Relaxed structures: amorphous Hf37Ta30Nb25Y8 oxide

A learned potential made each cell by melting and quenching, and DFT then relaxed it at 0 K.

A cell of the glass, with its volume free (Hf11Nb8O69Ta9Y3), relaxed in r2SCAN+rVV10:
100
Lattice="10.9243 0 0 0 10.9243 0 0 0 10.9243" pbc="T T T"
Hf 1.229 5.388 0.061
O 6.573 9.352 0.146
O 10.743 3.929 0.261
O 9.068 8.07 0.33
O 9.385 10.569 0.277
O 7.744 2.839 0.666
Ta 0.247 0.102 0.809
Hf 2.408 8.148 0.932
Ta 3.557 0.556 1.001
O 4.412 7.651 1.046
O 5.159 3.632 1.192
O 0.761 6.929 1.295
Nb 8.031 9.687 1.284
O 5.473 0.914 1.436
Nb 4.761 5.339 1.403
O 2.768 5.349 1.483
O 1.951 1.3 1.614
O 6.572 5.956 1.778
O 10.405 1.39 1.907
O 1.14 9.638 1.916
O 7.514 0.185 2.448
O 7.513 8.339 2.515
O 3.922 10.362 2.643
O 9.275 6.237 2.714
O 2.496 7.768 3.047
O 9.491 9.836 3.004
Y 10.741 7.978 3.092
Hf 0.816 2.028 3.317
O 4.269 2.18 3.276
O 2.182 3.582 3.345
Ta 7.425 6.626 3.28
O 4.458 5.584 3.424
Hf 5.626 0.608 3.469
O 10.304 3.567 3.476
Hf 2.411 5.621 3.529
Ta 2.391 9.649 4.003
O 1.965 0.563 4.114
Ta 8.624 0.117 4.221
Nb 9.806 5.091 4.233
O 0.542 6.059 4.249
O 7.764 4.909 4.254
O 7.324 1.574 4.44
O 6.507 9.976 4.489
O 6.121 7.141 4.641
O 10.202 1.144 4.65
O 0.813 9.037 4.735
Nb 3.493 2.827 4.821
O 9.016 7.455 4.9
O 5.223 3.575 5.252
O 3.698 9.452 5.29
O 4.509 1.009 5.356
O 1.333 2.573 5.395
O 3.035 4.832 5.397
Hf 5.008 5.599 5.556
Hf 5.536 8.818 5.824
Y 7.457 3.3 5.884
O 8.767 10.199 5.971
O 9.613 4.636 6.119
O 4.264 7.25 6.494
Nb 0.017 1.862 6.561
Ta 8.844 8.335 6.556
O 9.089 2.002 6.848
O 6.575 5.156 6.829
O 7.128 8.004 6.93
O 3.427 2.614 7.056
Nb 4.854 0.963 7.203
O 5.891 10.313 7.205
O 0.627 0.401 7.443
O 6.416 1.964 7.385
O 1.541 5.724 7.628
O 9.871 7.126 7.647
O 0.568 3.358 7.786
Hf 10.382 5.174 7.9
O 1.827 8.705 7.874
Ta 2.555 4.066 7.96
O 4.156 5.195 7.982
Y 8.059 0.451 8.19
Hf 2.983 7.208 8.151
O 3.514 0.245 8.314
O 9.132 9.325 8.487
Hf 6.177 5.24 8.774
Hf 1.815 10.413 8.874
O 8.771 4.477 8.988
O 4.566 8.254 9.032
O 9.387 1.751 9.504
O 6.136 3.473 9.504
O 7.041 6.9 9.575
O 10.736 6.244 9.724
Ta 10.019 8.075 9.695
O 6.724 0.786 9.842
O 2.348 4.057 9.763
O 2.409 6.939 10.144
O 0.945 0.797 10.174
O 0.567 9.109 10.243
Nb 9.154 3.247 10.443
O 5.008 5.798 10.445
Nb 5.614 7.814 10.441
O 4.081 1.723 10.523
Ta 6 2.14 10.851
O 3.008 9.977 10.866

A cell of the glass, with its volume free (Hf12Nb8O72Ta10Y2), relaxed in r2SCAN+rVV10:
104
Lattice="11.142 0 0 0 11.142 0 0 0 11.142" pbc="T T T"
O 10.712 2.463 0.083
Hf 9.211 6.623 0.078
Hf 2.854 9.776 0.136
O 1.998 1.133 0.232
O 4.449 3.366 0.175
Hf 6.562 3.444 0.185
O 4.315 5.945 0.209
Hf 1.345 6.231 0.303
O 8.418 4.573 0.417
O 7.11 6.897 0.4
O 9.417 10.436 0.352
Hf 0.057 0.491 0.534
O 11.009 7.627 0.517
O 1.899 4.261 0.611
Nb 5.385 7.441 0.56
O 2.571 7.918 0.723
Nb 2.829 2.713 0.906
O 6.052 1.594 1.064
O 1.156 10.072 1.269
O 6.953 10.312 1.318
O 4.448 10.496 1.439
O 9.358 6.304 2.05
O 10.148 0.719 2.243
O 6.289 4.15 2.177
O 8.195 2.546 2.295
O 1.324 6.34 2.342
O 5.26 8.009 2.31
Ta 8.735 10.348 2.296
Hf 0.675 8.322 2.398
O 3.11 2.42 2.639
Nb 8.539 4.731 2.556
O 9.961 9.056 2.655
Ta 5.661 9.828 2.946
Ta 6.404 2.26 3.046
O 3.871 5.792 3.397
O 7.415 9.362 3.435
O 5.736 0.578 3.527
O 9.962 3.908 3.454
O 2.315 8.903 3.556
Ta 9.885 2.003 3.785
O 8.52 0.394 3.888
O 7.581 5.537 3.879
O 0.54 1.904 4.008
Hf 5.612 5.287 4.175
Nb 2.163 6.118 4.161
O 5.082 3.167 4.341
O 0.405 7.418 4.399
O 7.446 2.642 4.649
O 4.841 9.447 4.64
O 1.867 4.474 4.76
Y 2.599 2.309 4.866
O 2.718 0.047 5.128
O 5.743 7.047 5.098
Nb 2.978 9.426 5.206
O 10 9.721 5.455
O 2.818 7.127 5.634
O 9.661 1.675 5.717
Hf 8.57 10.931 5.889
Ta 6.162 2.707 6.128
Hf 10.768 8.085 6.115
O 6.008 4.708 6.151
O 7.158 9.559 6.156
O 10.164 4.125 6.251
Nb 5.868 8.304 6.409
O 9.273 6.776 6.527
O 6.961 1.03 6.707
O 4.449 2.106 6.743
O 1.481 9.109 6.655
O 1.549 2.678 6.769
O 4.157 8.884 7.029
Ta 10.927 2.453 7.128
O 0.089 0.552 7.316
O 0.573 6.557 7.42
Nb 10.172 5.458 7.509
O 7.049 3.247 7.769
O 6.587 7.288 7.809
Y 2.669 7.343 7.869
O 2.568 0.257 7.987
Hf 6.631 5.312 8.046
O 8.767 10.877 7.982
O 4.432 5.686 8.205
O 10.554 9.041 8.183
Ta 1.037 10.313 8.185
Hf 7.643 1.371 8.649
Hf 3.885 1.508 8.615
O 9.538 2.184 8.609
O 11.082 3.92 8.612
O 8.66 5.219 8.821
O 3.081 3.181 9.249
O 2.13 9.173 9.423
Ta 9.306 9.848 9.549
O 5.775 1.58 9.571
O 2.335 6.016 9.654
O 5.975 4.638 9.811
Nb 3.86 4.84 9.798
O 11.084 10.859 9.795
O 8.781 8.137 9.921
O 7.353 10.777 9.92
Ta 9.758 3.559 10.123
O 4.037 0.046 10.153
O 8.042 2.507 10.367
O 10.681 5.313 10.658
O 5.118 8.982 10.679
Ta 5.776 11.131 11.025

A cell of the glass, with its volume free (Hf12Nb8O71Ta9Y3), relaxed in r2SCAN+rVV10:
103
Lattice="11.109 0 0 0 11.109 0 0 0 11.109" pbc="T T T"
Ta 9.379 2.182 0.078
O 2.426 10.995 0.116
O 7.891 3.358 0.422
Nb 11.022 8.619 0.38
O 4.255 9.051 0.368
O 10.445 10.377 0.412
O 8.208 0.664 0.497
O 10.422 3.909 0.473
O 3.926 2.234 0.642
Y 6.178 1.722 0.798
O 0.216 6.539 0.836
O 6.364 7.8 1.107
Hf 3.798 4.184 1.212
O 8.53 5.77 1.357
O 3.67 6.258 1.533
O 5.025 0.088 1.648
Nb 3.051 0.782 1.621
O 1.852 4.472 1.588
O 10.118 1.7 1.707
O 5.741 3.732 1.749
O 1.248 8.609 1.843
Nb 5.341 9.289 1.965
Nb 9.158 10.632 1.964
O 1.645 1.838 2.057
O 9.58 8.714 2.074
O 7.367 9.838 2.108
Ta 7.454 4.248 2.231
Hf 0.327 3.301 2.252
Hf 1.613 6.497 2.335
Hf 7.902 7.583 2.546
O 7.289 2.233 2.804
O 6.523 5.843 2.928
O 2.84 10.362 2.86
O 10.963 10.782 2.96
O 0.061 5.206 3.091
O 4.419 8.156 3.05
O 3.998 4.152 3.316
O 3.823 1.609 3.64
Hf 4.608 6.19 3.72
Ta 1.136 9.58 3.715
O 8.815 0.091 3.86
O 8.408 4.337 3.914
O 2.602 6.036 4.042
O 0.829 7.691 4.017
O 10.927 2.776 4.111
O 9.176 6.895 4.074
O 6.863 8.23 4.13
O 5.584 10.496 4.344
Hf 7.119 1.075 4.444
Nb 10.09 5.446 4.611
O 1.496 0.369 4.691
Hf 10.624 0.966 4.793
Hf 3.505 11.019 4.816
Ta 4.096 3.059 4.92
O 2.58 9.183 5.157
O 5.925 2.485 5.386
O 5.245 4.831 5.432
O 10.959 9.739 5.353
O 8.436 2.107 5.484
O 4.283 7.182 5.5
Hf 2.116 7.206 5.657
Ta 6.795 9.327 5.702
Hf 7.412 3.916 5.786
O 0.206 5.998 5.909
O 2.69 3.583 5.971
O 3.91 1.204 6.236
O 7.207 6.082 6.223
O 8.552 9.167 6.19
O 9.298 4.551 6.295
O 6.763 0.031 6.416
O 11.037 1.241 6.768
Nb 5.56 6.466 6.796
Nb 10.367 8.922 6.972
O 5.912 8.377 7.051
O 2.705 6.003 7.239
O 1.06 8.057 7.293
O 9.628 7.229 7.56
O 7.043 3.719 7.726
Y 5.441 1.134 7.771
Ta 10.095 5.406 7.84
O 0.412 4.208 7.861
Hf 2.378 3.988 7.991
O 4.394 3.31 8.18
O 10.414 10.16 8.281
Nb 0.531 0.854 8.43
O 5.607 5.969 8.637
O 1.917 10.593 8.568
O 1.823 2.143 8.71
Hf 1.882 6.939 8.906
Ta 5.817 3.946 9.158
O 3.594 8.048 9.198
O 4.606 10.794 9.153
O 8.957 4.998 9.363
O 0.051 6.169 9.428
O 10.302 1.617 9.647
O 2.642 5.226 9.648
O 6.21 2.177 9.729
Ta 3.164 9.874 9.815
O 1.298 8.543 10.213
Y 4.864 6.982 10.74
O 9.454 7.684 10.745
O 5.114 4.751 10.77
Ta 9.848 5.807 10.92

A cell of the glass, with its volume free (Hf12Nb8O72Ta10Y2), relaxed in r2SCAN+rVV10:
104
Lattice="11.1804 0 0 0 11.1804 0 0 0 11.1804" pbc="T T T"
O 4.599 6.59 0.067
O 10.964 7.652 0.119
O 7.869 0.688 0.217
O 4.065 9.228 0.214
Hf 6.731 6.89 0.255
Hf 7.581 2.994 0.445
O 4.366 0.721 0.612
O 7.393 5.002 0.913
O 10.404 10.131 1.003
O 2.315 2.031 1.128
O 2.337 7.393 1.124
Hf 0.877 9.013 1.109
O 6.387 9.843 1.264
O 5.612 2.721 1.405
O 0.164 3.592 1.354
O 2.193 10.685 1.416
Ta 9.434 0.456 1.552
O 8.242 7.334 1.822
O 8.932 2.456 1.917
Hf 4.577 10.336 1.869
Hf 3.928 6.578 2.09
O 5.909 6.976 2.22
O 3.614 4.528 2.394
O 11.127 1.086 2.579
Nb 1.888 1.009 2.729
Nb 7.763 5.781 2.771
O 3.956 8.587 2.912
O 8.538 10.769 2.914
O 9.256 4.759 2.963
Ta 10.591 3.321 3.073
Ta 5.02 3.228 3.177
O 0.964 8.764 3.154
O 3.827 1.425 3.273
O 6.221 4.616 3.272
Y 7.301 9.046 3.329
O 1.413 2.791 3.565
O 2.676 6.6 3.712
O 5.533 10.542 3.692
O 2.558 10.747 3.983
Hf 2.199 4.653 4.075
O 0.174 4.878 4.16
Ta 2.5 8.666 4.171
O 5.923 2.084 4.446
O 7.663 6.812 4.467
O 9.827 2.273 4.557
O 3.911 3.727 4.776
Nb 4.399 0.242 4.982
O 7.657 4.133 5.247
O 7.296 9.255 5.596
O 3.862 9.62 5.66
O 2.071 7.725 5.763
O 10.431 8.249 5.888
O 0.866 1.51 6.01
O 2.038 4.812 6.111
Nb 7.572 5.764 6.083
Y 0.188 6.274 6.069
O 3.38 1.313 6.241
Hf 6.817 2.571 6.195
O 9.537 10.73 6.171
O 5.952 0.4 6.295
Nb 10.221 1.615 6.27
O 1.319 10.237 6.591
Hf 3.42 3.352 6.697
Ta 7.611 10.651 6.733
O 8.216 1.417 6.89
O 9.205 5.915 6.917
O 5.92 5.966 6.93
O 10.184 3.191 7.204
Ta 10.79 9.49 7.172
O 5.299 3.06 7.312
Hf 2.783 8.871 7.306
Ta 1.628 0.831 7.766
O 7.506 4.132 7.802
O 10.977 0.418 8.027
O 1.963 2.775 7.972
O 0.974 8.128 7.978
O 0.181 5.611 8.164
O 3.795 4.79 8.292
O 3.002 10.675 8.29
O 7.667 10.323 8.548
Nb 5.784 4.741 8.571
Hf 9.503 4.436 8.67
O 3.857 7.986 8.731
O 9.966 8.806 8.779
Hf 1.816 4.659 8.966
O 4.013 1.615 9.526
Nb 10.91 7.291 9.516
O 6.527 6.009 9.61
O 0.133 3.682 9.736
O 9.437 6.176 9.714
O 5.383 10.579 9.82
O 1.601 0.98 9.851
O 1.767 6.459 9.908
O 8.611 3.364 10.085
O 5.687 3.523 10.212
Hf 3.257 10.891 10.31
O 1.838 9.221 10.387
Ta 3.169 7.7 10.48
O 7.401 8.474 10.478
Nb 7.005 10.284 10.455
O 2.64 3.734 10.605
Ta 0.731 2.445 11.046
Ta 4.155 2.579 11.032
O 10.469 1.383 11.169

A cell of the glass, with its volume free (Hf11Nb8O69Ta9Y3), relaxed in r2SCAN+rVV10:
100
Lattice="10.9644 0 0 0 10.9644 0 0 0 10.9644" pbc="T T T"
Ta 9.995 0.45 0.13
Nb 6.349 8.477 0.055
O 6.358 2.533 0.437
O 9.343 4.784 0.448
Hf 2.505 5.957 0.397
O 3.921 4.483 0.525
O 6.829 6.827 0.519
O 6.791 10.462 0.643
Hf 2.684 0.921 0.79
Ta 10.639 8.51 0.797
O 0.632 0.898 1.022
O 9.263 9.791 1.302
Ta 5.23 3.523 1.544
O 8.883 1.253 1.606
O 1.024 5.552 1.712
O 3.471 7.062 1.775
O 1.119 9.086 1.907
O 3.92 2.042 1.983
O 6.544 4.773 1.961
Nb 10.159 5.185 1.984
O 5.508 8.886 2.024
O 9.916 7.247 2.195
Nb 7.294 10.301 2.569
O 10.502 3.408 2.742
O 2.778 0.075 2.797
Ta 9.637 1.849 3.242
Nb 4.415 7.838 3.169
O 7.696 8.655 3.208
O 5.979 0.381 3.383
O 8.745 5.486 3.361
Nb 1.413 9.957 3.488
O 5.282 3.309 3.553
O 0.021 0.525 3.678
O 7.957 2.659 3.723
Hf 6.818 4.854 3.926
O 5.186 6.263 3.879
O 10.396 9.036 3.89
O 8.449 0.14 4.016
Hf 4.27 1.439 4.019
O 2.722 8.594 4.028
Nb 9.118 7.489 4.132
O 2.457 1.898 4.778
O 5.259 8.634 4.85
O 7.451 6.62 5.06
O 10.378 6.583 5.119
Ta 9.979 10.395 5.333
Ta 7.457 1.712 5.433
O 0.953 10.075 5.506
O 4.037 10.854 5.52
O 9.536 1.527 5.57
O 0.421 3.781 5.621
O 7.308 3.837 5.703
O 8.847 8.881 5.73
O 5.525 2.014 5.81
O 3.131 4.259 5.965
Nb 5.788 7.224 5.962
O 6.992 0.015 6.293
Ta 1.913 2.856 6.256
Y 2.783 9.133 6.279
O 5.486 5.333 6.641
Hf 10.494 5.291 6.642
O 3.828 7.231 6.571
Hf 5.088 0.35 7.166
O 7.847 2.245 7.321
O 1.264 5.913 7.313
O 9.846 10.672 7.283
O 6.561 7.958 7.392
Ta 6.392 3.772 7.49
Hf 3.439 5.497 7.498
O 3.424 1.64 7.581
O 0.748 1.915 7.609
Hf 9.704 1.655 7.917
Y 7.978 9.545 7.881
O 10.078 3.814 8.061
O 9.786 6.591 8.08
O 3.789 9.858 8.099
O 1.561 8.593 8.199
O 2.337 3.773 8.258
O 5.747 2.088 8.513
O 7.44 4.653 8.624
O 4.707 4.238 8.659
O 6.154 10.497 8.78
Hf 0.632 6.964 9.005
Nb 3.78 2.584 9.142
Hf 0.683 3.418 9.334
O 2.976 6.615 9.301
Ta 3.005 8.818 9.524
O 8.497 0.598 9.583
O 7.768 8.438 9.785
O 10.424 1.94 9.9
Y 8.322 6.175 9.902
Hf 6.533 0.937 10.146
O 0.947 5.21 10.097
O 4.747 8.254 10.152
O 10.745 9.876 10.307
O 4.35 1.192 10.387
O 2.204 2.43 10.394
O 10.126 7.209 10.516
O 1.517 7.824 10.773
O 2.733 10.16 10.765

A cell of the glass, with its volume free (Hf12Nb7O67Ta9Y2), relaxed in r2SCAN+rVV10:
97
Lattice="10.9328 0 0 0 10.9328 0 0 0 10.9328" pbc="T T T"
Y 4.826 1.428 0.118
Nb 10.627 10.75 0.069
O 8.225 3.807 0.215
Ta 10.087 7.338 0.243
O 0.298 3.794 0.339
O 8.584 8.319 0.555
O 6.943 0.676 0.753
O 5.997 8.785 0.904
O 9.539 1.921 1.046
O 6.015 4.937 1.02
O 9.652 5.764 1.337
Y 2.311 6.883 1.295
O 1.064 0.494 1.446
Nb 9.681 3.933 1.618
Hf 7.59 9.794 1.724
O 0.276 7.788 1.759
O 2.881 8.991 1.845
O 9.713 10.415 1.821
O 3.895 0.761 1.924
O 4.123 6.189 2.331
O 1.526 5.125 2.488
Ta 2.404 10.575 2.543
O 5.808 2.771 2.555
Nb 5.381 5.028 2.806
O 10.851 3.022 2.888
Hf 10.56 0.997 3.177
O 8.494 8.571 3.226
O 6.259 10.002 3.183
O 2.105 2.093 3.313
O 8.514 4.009 3.319
O 6.54 6.523 3.445
O 3.79 3.989 3.535
O 8.636 1.137 3.64
Hf 4.156 1.935 3.575
Hf 10.616 8.308 3.605
O 0.788 10.053 3.575
Ta 1.657 3.94 3.842
Hf 7.271 2.473 4.033
O 9.467 6.522 4.325
O 3.422 10.852 4.288
O 1.147 7.293 4.356
Ta 7.707 7.418 4.529
O 6.01 4.322 4.644
O 4.045 7.875 4.647
Hf 5.035 9.537 4.617
O 5.698 1.361 4.922
O 0.212 4.174 5.104
O 0.336 1.013 5.151
Hf 9.327 4.722 5.318
O 2.563 5.181 5.312
O 9.785 9.015 5.419
O 3.424 2.523 5.507
O 6.72 8.659 5.631
Hf 2.528 7.236 5.679
Hf 4.387 4.313 5.778
O 8.11 3.054 5.871
O 7.792 6.169 6.136
O 1.978 9.205 6.159
Nb 1.352 10.929 6.358
O 4.935 10.159 6.561
Hf 4.494 1.261 6.702
O 4.591 6.027 6.838
O 8.24 10.532 7.103
O 5.24 3.117 7.217
Ta 9.734 9.167 7.22
O 9.8 5.158 7.333
O 2.641 0.85 7.396
Hf 7.258 2.574 7.644
O 10.739 7.628 7.589
Nb 6.621 9.764 7.56
O 0.034 10.547 7.652
O 6.174 0.848 7.862
O 2.313 6.727 7.854
O 8.092 8.169 7.892
Nb 8.27 6.207 8.056
O 7.338 4.513 8.278
O 5.13 8.12 8.366
O 1.305 4.047 8.615
Hf 0.51 5.926 8.566
Ta 4.083 6.551 8.584
O 8.734 2.185 8.874
O 6.583 9.768 9.417
O 4.706 4.984 9.47
O 9.593 6.325 9.523
O 7.052 6.424 9.697
O 0.6 1.178 9.886
O 6.374 2.675 9.911
Ta 1.366 2.878 10.084
O 8.977 0.06 10.206
Nb 6.483 4.717 10.192
Ta 5.038 8.944 10.297
O 4.073 10.493 10.28
O 0.983 6.49 10.424
O 3.756 7.427 10.379
O 0.02 9.06 10.367
Ta 8.145 1.814 10.646
O 3.099 2.724 10.664
